Relaxed structures from a DFT study of As on Si's site next to N on Si's site in Si (Fd-3m)

They can include metastable forms, forms that only their symmetry keeps from distorting, and reference structures, such as a clean host or a free molecule. Many lattices were held, and may come from another functional. Learned potentials proposed many of the starting structures, and made any amorphous part.

A supercell with the defect (1 As, 1 N and 62 Si atoms), relaxed in r2SCAN:
64
Lattice="10.8884 0 0 0 0 10.8885 0 -10.8885 0" pbc="T T T"
Si 8.735 -2.039 0.547
Si 6.13 -4.667 0.553
Si 0.645 -10.194 0.699
Si 6.054 -10.148 0.732
Si 8.829 -7.49 0.66
Si 3.381 -7.444 0.701
Si 0.685 -4.736 0.66
Si 3.362 -1.974 0.721
Si 7.472 -6.084 1.976
Si 4.771 -3.371 2
Si 10.161 -3.382 1.975
Si 7.454 -0.674 2.001
Si 4.721 -8.797 2.088
Si 10.177 -8.832 2.054
Si 2.025 -6.083 2.056
Si 2 -0.65 2.082
Si 3.384 -10.194 3.437
Si 8.827 -10.23 3.397
Si 0.681 -7.486 3.401
Si 6.13 -7.474 3.424
Si 8.864 -4.781 3.356
Si 3.423 -4.737 3.396
Si 0.664 -2.052 3.421
Si 6.131 -2.046 3.393
Si 7.519 -3.425 4.719
Si 7.467 -8.918 4.808
Si 2.029 -8.834 4.793
Si 4.767 -6.109 4.771
Si 10.215 -6.134 4.756
Si 2.11 -3.384 4.811
Si 4.765 -0.685 4.76
Si 10.198 -0.685 4.776
Si 0.689 -10.231 6.146
Si 3.424 -7.494 6.142
Si 8.864 -7.54 6.109
Si 0.727 -4.782 6.107
Si 6.179 -4.776 6.109
Si 8.859 -2.084 6.115
Si 6.112 -10.349 6.235
Si 3.537 -2.039 6.235
Si 4.768 -8.881 7.513
Si 10.164 -8.919 7.505
Si 7.519 -6.167 7.452
Si 2.108 -6.086 7.496
Si 10.254 -3.426 7.454
Si 2.083 -0.677 7.518
Si 5.131 -3.296 7.595
Si 7.362 -1.042 7.61
N 6.536 -2.48 8.435
Si 0.659 -7.474 8.84
Si 6.132 -7.493 8.84
Si 8.862 -4.776 8.792
Si 3.53 -4.669 8.84
Si 0.691 -2.048 8.842
Si 8.737 -10.349 8.861
Si 3.352 -10.149 8.918
Si 7.376 -3.296 9.841
Si 7.459 -8.88 10.206
Si 4.767 -6.125 10.204
Si 10.2 -6.108 10.203
Si 2.084 -3.372 10.2
As 4.783 -0.671 10.19
Si 10.212 -0.686 10.207
Si 1.995 -8.797 10.251

A supercell with the defect (1 As, 1 N and 62 Si atoms), relaxed in HSE06:
64
Lattice="10.8884 0 0 0 0 10.8885 0 -10.8885 0" pbc="T T T"
Si 8.735 -2.039 0.545
Si 6.129 -4.667 0.552
Si 0.644 -10.194 0.7
Si 6.052 -10.148 0.733
Si 8.828 -7.492 0.66
Si 3.381 -7.444 0.701
Si 0.685 -4.736 0.659
Si 3.362 -1.97 0.721
Si 7.471 -6.084 1.975
Si 4.771 -3.369 1.998
Si 10.161 -3.381 1.974
Si 7.454 -0.675 2
Si 4.72 -8.795 2.089
Si 10.177 -8.832 2.054
Si 2.026 -6.083 2.056
Si 1.999 -0.649 2.083
Si 3.383 -10.194 3.438
Si 8.826 -10.231 3.397
Si 0.682 -7.486 3.401
Si 6.131 -7.474 3.425
Si 8.864 -4.782 3.355
Si 3.423 -4.736 3.396
Si 0.663 -2.051 3.422
Si 6.132 -2.047 3.393
Si 7.519 -3.427 4.718
Si 7.467 -8.919 4.808
Si 2.029 -8.833 4.794
Si 4.767 -6.109 4.771
Si 10.216 -6.134 4.756
Si 2.111 -3.383 4.811
Si 4.766 -0.685 4.759
Si 10.197 -0.686 4.776
Si 0.689 -10.232 6.146
Si 3.425 -7.495 6.143
Si 8.864 -7.541 6.108
Si 0.728 -4.782 6.107
Si 6.179 -4.777 6.109
Si 8.857 -2.086 6.116
Si 6.112 -10.351 6.236
Si 3.539 -2.038 6.236
Si 4.768 -8.882 7.514
Si 10.164 -8.92 7.505
Si 7.52 -6.168 7.451
Si 2.11 -6.085 7.498
Si 10.254 -3.427 7.453
Si 2.085 -0.677 7.519
Si 5.136 -3.295 7.597
Si 7.359 -1.047 7.612
N 6.535 -2.479 8.436
Si 0.658 -7.473 8.84
Si 6.132 -7.493 8.84
Si 8.862 -4.777 8.791
Si 3.531 -4.668 8.841
Si 0.691 -2.048 8.841
Si 8.736 -10.352 8.86
Si 3.351 -10.149 8.921
Si 7.374 -3.295 9.836
Si 7.459 -8.881 10.206
Si 4.767 -6.126 10.204
Si 10.199 -6.107 10.203
Si 2.086 -3.37 10.2
As 4.783 -0.668 10.191
Si 10.213 -0.686 10.206
Si 1.993 -8.796 10.251

A supercell with the defect (1 As, 1 N and 62 Si atoms), relaxed in PBEsol:
64
Lattice="10.8884 0 0 0 0 10.8885 0 -10.8885 0" pbc="T T T"
Si 8.728 -2.041 0.546
Si 6.135 -4.666 0.553
Si 0.642 -10.194 0.701
Si 6.049 -10.145 0.73
Si 8.828 -7.49 0.659
Si 3.378 -7.438 0.704
Si 0.684 -4.73 0.659
Si 3.37 -1.968 0.713
Si 7.471 -6.084 1.976
Si 4.772 -3.369 1.996
Si 10.156 -3.379 1.973
Si 7.451 -0.67 1.999
Si 4.714 -8.794 2.09
Si 10.174 -8.831 2.056
Si 2.021 -6.076 2.059
Si 2.002 -0.65 2.08
Si 3.382 -10.194 3.44
Si 8.826 -10.231 3.397
Si 0.681 -7.485 3.401
Si 6.133 -7.478 3.426
Si 8.866 -4.783 3.356
Si 3.423 -4.732 3.395
Si 0.666 -2.056 3.42
Si 6.132 -2.047 3.392
Si 7.52 -3.425 4.718
Si 7.464 -8.925 4.812
Si 2.027 -8.831 4.796
Si 4.766 -6.109 4.767
Si 10.214 -6.135 4.758
Si 2.113 -3.381 4.815
Si 4.764 -0.688 4.759
Si 10.2 -0.685 4.774
Si 0.688 -10.231 6.147
Si 3.426 -7.494 6.142
Si 8.864 -7.543 6.109
Si 0.728 -4.783 6.106
Si 6.178 -4.775 6.107
Si 8.857 -2.08 6.117
Si 6.111 -10.355 6.241
Si 3.538 -2.04 6.242
Si 4.768 -8.881 7.513
Si 10.16 -8.924 7.509
Si 7.519 -6.167 7.451
Si 2.11 -6.086 7.498
Si 10.255 -3.425 7.453
Si 2.084 -0.673 7.52
Si 5.129 -3.298 7.595
Si 7.356 -1.042 7.616
N 6.531 -2.483 8.44
Si 0.658 -7.475 8.838
Si 6.133 -7.493 8.84
Si 8.863 -4.774 8.791
Si 3.531 -4.668 8.836
Si 0.692 -2.048 8.841
Si 8.731 -10.355 8.863
Si 3.353 -10.146 8.921
Si 7.376 -3.297 9.843
Si 7.46 -8.881 10.207
Si 4.768 -6.126 10.205
Si 10.202 -6.107 10.204
Si 2.088 -3.371 10.199
As 4.813 -0.686 10.159
Si 10.213 -0.69 10.209
Si 1.993 -8.795 10.256

A supercell with the defect (1 As, 1 N and 62 Si atoms), relaxed in RPBE:
64
Lattice="10.8884 0 0 0 0 10.8885 0 -10.8885 0" pbc="T T T"
Si 6.134 -4.667 0.556
Si 8.733 -2.041 0.55
Si 0.643 -10.194 0.7
Si 6.053 -10.146 0.733
Si 8.829 -7.489 0.659
Si 3.38 -7.441 0.702
Si 0.684 -4.733 0.659
Si 3.367 -1.972 0.716
Si 7.47 -6.085 1.977
Si 4.772 -3.371 1.998
Si 10.159 -3.38 1.975
Si 7.453 -0.673 2.002
Si 4.717 -8.796 2.09
Si 10.175 -8.831 2.055
Si 2.023 -6.079 2.058
Si 2.002 -0.65 2.081
Si 3.383 -10.195 3.439
Si 8.826 -10.23 3.397
Si 0.681 -7.485 3.401
Si 6.133 -7.476 3.425
Si 8.865 -4.782 3.357
Si 3.423 -4.734 3.395
Si 0.666 -2.055 3.419
Si 6.131 -2.047 3.393
Si 7.519 -3.425 4.719
Si 7.464 -8.921 4.81
Si 2.027 -8.832 4.795
Si 4.765 -6.11 4.768
Si 10.214 -6.134 4.758
Si 2.11 -3.382 4.813
Si 4.764 -0.687 4.76
Si 10.201 -0.684 4.773
Si 0.688 -10.23 6.147
Si 3.425 -7.493 6.141
Si 8.863 -7.541 6.109
Si 0.727 -4.782 6.107
Si 6.177 -4.777 6.106
Si 8.86 -2.081 6.114
Si 6.113 -10.349 6.237
Si 3.534 -2.041 6.238
Si 4.767 -8.88 7.512
Si 10.162 -8.921 7.509
Si 7.518 -6.167 7.453
Si 2.109 -6.087 7.498
Si 10.254 -3.425 7.454
Si 2.082 -0.675 7.519
Si 5.121 -3.302 7.591
Si 7.363 -1.034 7.609
N 6.53 -2.479 8.441
Si 0.659 -7.474 8.838
Si 6.132 -7.492 8.84
Si 8.864 -4.777 8.793
Si 3.528 -4.669 8.837
Si 0.691 -2.048 8.842
Si 8.735 -10.349 8.861
Si 3.351 -10.146 8.918
Si 7.38 -3.3 9.85
Si 7.46 -8.879 10.207
Si 4.767 -6.125 10.205
Si 10.202 -6.108 10.204
Si 2.086 -3.372 10.2
As 4.809 -0.687 10.163
Si 10.212 -0.688 10.209
Si 1.993 -8.795 10.253
